Relaxed structures: Pnma TiSi(110) on P4/mmm FeNi(001)

1 cell of TiSi(110) on 6 of FeNi(001), with [001] along [100]; the film is strained by +0.7% and +0.2% in the plane and +0.0% along its normal. The learned potential PET-MAD placed the film on the substrate, for up to three pairs of terminations. DFT then relaxed up to 6 Å on each side of the interface, with the rest of the substrate held and the rest of the film rigid, and the same atoms of each slab alone.

The interface (24 Fe, 24 Ni, 16 Si and 16 Ti atoms), relaxed in r2SCAN+rVV10:
80
Lattice="4.9959 0 0 0 7.4938 0 0 0 40.32" pbc="T T F"
Ni 0 0 7.409
Ni 2.498 0 7.409
Ni 0 2.498 7.409
Ni 2.498 2.498 7.409
Ni 0 4.996 7.409
Ni 2.498 4.996 7.409
Fe 1.249 1.249 9.177
Fe 3.747 1.249 9.177
Fe 1.249 3.747 9.177
Fe 3.747 3.747 9.177
Fe 1.249 6.245 9.177
Fe 3.747 6.245 9.177
Ni 0 0 10.945
Ni 2.498 0 10.945
Ni 0 2.498 10.945
Ni 2.498 2.498 10.945
Ni 0 4.996 10.945
Ni 2.498 4.996 10.945
Fe 1.249 1.249 12.713
Fe 3.747 1.249 12.713
Fe 1.249 3.747 12.713
Fe 3.747 3.747 12.713
Fe 1.249 6.245 12.713
Fe 3.747 6.245 12.713
Ni 0 0 14.481
Ni 2.498 0 14.481
Ni 0 2.498 14.481
Ni 2.498 2.498 14.481
Ni 0 4.996 14.481
Ni 2.498 4.996 14.481
Fe 3.749 3.747 16.248
Fe 1.246 6.25 16.23
Fe 3.751 6.246 16.227
Fe 3.749 1.25 16.256
Fe 1.247 1.254 16.262
Fe 1.246 3.755 16.255
Ni 0.002 2.521 18.044
Ni 2.499 2.514 18.014
Ni 2.502 5.026 18.006
Ni 4.99 5.025 18.01
Ni 2.5 7.461 18.005
Ni 4.99 7.47 18.019
Fe 1.257 1.146 19.723
Fe 3.742 1.228 19.66
Fe 1.295 3.792 19.742
Fe 3.714 3.888 19.764
Fe 1.258 6.217 19.807
Fe 3.702 6.327 19.934
Si 2.497 2.187 21.422
Ti 4.967 2.633 21.463
Si 0.063 5.189 21.592
Ti 2.504 4.608 22.205
Ti 1.254 7.469 22.438
Si 3.726 6.788 22.862
Si 1.256 2.39 23.486
Ti 3.77 1.694 23.806
Ti 0.073 4.609 24.173
Si 2.667 3.867 24.652
Si 0.142 7.088 24.84
Ti 2.574 6.329 25.289
Ti 1.316 1.711 25.855
Si 3.732 0.953 26.215
Si 1.216 4.222 26.493
Ti 3.791 3.448 26.911
Ti 0.079 6.366 27.382
Si 2.66 5.61 27.796
Si 0.157 1.333 28.068
Ti 2.569 0.587 28.462
Ti 1.297 3.46 28.971
Si 3.738 2.715 29.372
Si 1.186 5.928 29.605
Ti 3.788 5.159 30.066
Ti 0.059 0.569 30.515
Si 2.619 7.315 30.885
Si 0.126 2.985 31.398
Ti 2.571 2.271 31.568
Ti 1.312 5.199 31.99
Si 3.717 4.405 32.641
Si 1.386 0.204 32.873
Ti 3.886 6.874 32.94

The strained slab of Pnma TiSi(110) alone (16 Si and 16 Ti atoms), relaxed in r2SCAN+rVV10:
32
Lattice="4.9959 0 0 0 7.4938 0 0 0 25.6" pbc="T T F"
Si 2.49 2.09 7.037
Ti 4.992 2.916 6.981
Si 0.192 5.369 7.29
Ti 2.575 4.562 7.924
Ti 1.33 0.024 8.341
Si 3.766 6.782 8.53
Si 1.27 2.473 9.039
Ti 3.828 1.728 9.374
Ti 0.097 4.622 9.872
Si 2.679 3.862 10.329
Si 0.139 7.087 10.549
Ti 2.574 6.34 10.966
Ti 1.306 1.735 11.459
Si 3.723 0.985 11.849
Si 1.227 4.223 12.164
Ti 3.804 3.456 12.566
Ti 0.092 6.373 13.036
Si 2.673 5.617 13.451
Si 0.171 1.34 13.723
Ti 2.583 0.594 14.116
Ti 1.311 3.467 14.625
Si 3.751 2.722 15.027
Si 1.199 5.935 15.26
Ti 3.801 5.166 15.721
Ti 0.072 0.576 16.169
Si 2.632 7.323 16.539
Si 0.139 2.992 17.052
Ti 2.584 2.278 17.222
Ti 1.325 5.206 17.645
Si 3.73 4.412 18.295
Si 1.399 0.211 18.527
Ti 3.9 6.882 18.595

The interface (24 Fe, 24 Ni, 16 Si and 16 Ti atoms), relaxed in r2SCAN+rVV10:
80
Lattice="4.9959 0 0 0 7.4938 0 0 0 40.32" pbc="T T F"
Ni 0 0 7.176
Ni 2.498 0 7.176
Ni 0 2.498 7.176
Ni 2.498 2.498 7.176
Ni 0 4.996 7.176
Ni 2.498 4.996 7.176
Fe 1.249 1.249 8.944
Fe 3.747 1.249 8.944
Fe 1.249 3.747 8.944
Fe 3.747 3.747 8.944
Fe 1.249 6.245 8.944
Fe 3.747 6.245 8.944
Ni 0 0 10.712
Ni 2.498 0 10.712
Ni 0 2.498 10.712
Ni 2.498 2.498 10.712
Ni 0 4.996 10.712
Ni 2.498 4.996 10.712
Fe 1.249 1.249 12.479
Fe 3.747 1.249 12.479
Fe 1.249 3.747 12.479
Fe 3.747 3.747 12.479
Fe 1.249 6.245 12.479
Fe 3.747 6.245 12.479
Ni 0 0 14.247
Ni 2.498 0 14.247
Ni 0 2.498 14.247
Ni 2.498 2.498 14.247
Ni 0 4.996 14.247
Ni 2.498 4.996 14.247
Fe 1.248 1.252 15.989
Fe 3.745 1.256 15.999
Fe 1.26 3.74 16.012
Fe 3.755 3.741 16.019
Fe 1.258 6.249 16.02
Fe 3.753 6.251 16.03
Ni 2.477 0.044 17.782
Ni 4.989 0.038 17.765
Ni 2.482 2.471 17.789
Ni 4.995 2.468 17.784
Ni 0.058 4.983 17.779
Ni 2.538 4.992 17.777
Fe 3.815 6.28 19.423
Fe 1.341 3.7 19.531
Fe 3.854 3.66 19.47
Fe 1.304 6.313 19.489
Fe 3.575 1.245 19.659
Fe 1.067 1.327 19.705
Si 2.726 4.992 21.014
Si 4.818 7.363 21.295
Ti 0.266 4.87 21.464
Ti 2.252 7.493 21.699
Si 2.022 2.663 21.839
Ti 4.47 1.904 22.693
Ti 3.186 4.637 23.419
Si 0.644 3.894 23.692
Si 3.234 7.159 23.913
Ti 0.745 6.422 24.277
Ti 2.026 1.843 24.664
Si 4.593 1.095 25.174
Si 2.017 4.306 25.544
Ti 4.446 3.559 25.931
Ti 3.171 6.48 26.372
Si 0.593 5.724 26.787
Si 3.092 1.463 27.072
Ti 0.677 0.707 27.486
Ti 1.952 3.596 27.936
Si 4.544 2.836 28.357
Si 2.059 6.06 28.621
Ti 4.462 5.291 29.087
Ti 3.185 0.706 29.528
Si 0.634 7.446 29.898
Si 3.091 3.193 30.208
Ti 0.676 2.413 30.626
Ti 1.913 5.292 31.019
Si 4.448 4.53 31.679
Si 1.957 0.174 31.948
Ti 4.417 7.059 32.029
Ti 3.173 2.309 32.532
Si 0.655 1.7 33.146

The strained slab of Pnma TiSi(110) alone (16 Si and 16 Ti atoms), relaxed in r2SCAN+rVV10:
32
Lattice="4.9959 0 0 0 7.4938 0 0 0 25.6" pbc="T T F"
Si 3.199 5.413 6.563
Ti 0.748 4.785 7.171
Ti 1.979 0.041 7.667
Si 4.527 6.934 7.737
Si 2.038 2.567 8.032
Ti 4.499 1.801 8.68
Ti 3.248 4.691 9.066
Si 0.666 3.909 9.497
Si 3.202 7.165 9.799
Ti 0.756 6.408 10.169
Ti 2.025 1.828 10.633
Si 4.607 1.055 11.101
Si 2.1 4.309 11.348
Ti 4.514 3.542 11.767
Ti 3.229 6.452 12.244
Si 0.65 5.696 12.659
Si 3.149 1.435 12.943
Ti 0.734 0.679 13.358
Ti 2.01 3.568 13.809
Si 4.601 2.808 14.229
Si 2.116 6.032 14.493
Ti 4.519 5.263 14.959
Ti 3.242 0.678 15.4
Si 0.691 7.418 15.77
Si 3.148 3.166 16.08
Ti 0.733 2.385 16.498
Ti 1.97 5.264 16.891
Si 4.505 4.502 17.551
Si 2.014 0.146 17.82
Ti 4.474 7.031 17.901
Ti 3.231 2.281 18.404
Si 0.712 1.672 19.018

The interface (24 Fe, 24 Ni, 16 Si and 16 Ti atoms), relaxed in r2SCAN+rVV10:
80
Lattice="4.9959 0 0 0 7.4938 0 0 0 38.4" pbc="T T F"
Fe 1.249 1.249 6.522
Fe 3.747 1.249 6.522
Fe 1.249 3.747 6.522
Fe 3.747 3.747 6.522
Fe 1.249 6.245 6.522
Fe 3.747 6.245 6.522
Ni 0 0 8.29
Ni 2.498 0 8.29
Ni 0 2.498 8.29
Ni 2.498 2.498 8.29
Ni 0 4.996 8.29
Ni 2.498 4.996 8.29
Fe 1.249 1.249 10.058
Fe 3.747 1.249 10.058
Fe 1.249 3.747 10.058
Fe 3.747 3.747 10.058
Fe 1.249 6.245 10.058
Fe 3.747 6.245 10.058
Ni 0 0 11.826
Ni 2.498 0 11.826
Ni 0 2.498 11.826
Ni 2.498 2.498 11.826
Ni 0 4.996 11.826
Ni 2.498 4.996 11.826
Fe 1.249 1.249 13.594
Fe 3.747 1.249 13.594
Fe 1.249 3.747 13.594
Fe 3.747 3.747 13.594
Fe 1.249 6.245 13.594
Fe 3.747 6.245 13.594
Ni 0.007 7.492 15.343
Ni 2.493 7.492 15.338
Ni 0.002 2.498 15.363
Ni 2.498 2.498 15.358
Ni 0.003 4.999 15.365
Ni 2.496 4.998 15.367
Fe 1.256 1.211 17.123
Fe 3.745 1.215 17.088
Fe 1.252 3.744 17.138
Fe 3.75 3.748 17.119
Fe 3.751 6.293 17.093
Fe 1.244 6.271 17.15
Ni 0.015 2.439 18.832
Ni 2.487 2.393 18.875
Ni 2.539 5.042 18.866
Ni 4.95 5.085 18.889
Ni 2.544 0.011 18.951
Ni 4.951 0.069 19.053
Si 3.743 3.478 20.362
Ti 1.225 3.873 20.461
Si 1.309 6.432 20.497
Ti 3.749 5.885 21.173
Ti 2.521 1.241 21.392
Si 0.004 0.562 21.769
Si 2.527 3.64 22.455
Ti 0.043 2.941 22.764
Ti 1.34 5.865 23.105
Si 3.942 5.121 23.608
Si 1.405 0.84 23.787
Ti 3.84 0.089 24.227
Ti 2.589 2.953 24.817
Si 0.008 2.197 25.166
Si 2.482 5.47 25.442
Ti 0.064 4.694 25.862
Ti 1.348 0.118 26.333
Si 3.929 6.855 26.748
Si 1.427 2.578 27.02
Ti 3.839 1.832 27.413
Ti 2.567 4.705 27.922
Si 0.011 3.96 28.323
Si 2.455 7.173 28.556
Ti 0.062 6.404 29.017
Ti 1.328 1.814 29.466
Si 3.889 1.067 29.836
Si 1.395 4.23 30.349
Ti 3.84 3.516 30.519
Ti 2.582 6.444 30.941
Si 4.986 5.65 31.592
Si 2.655 1.45 31.824
Ti 0.16 0.626 31.891
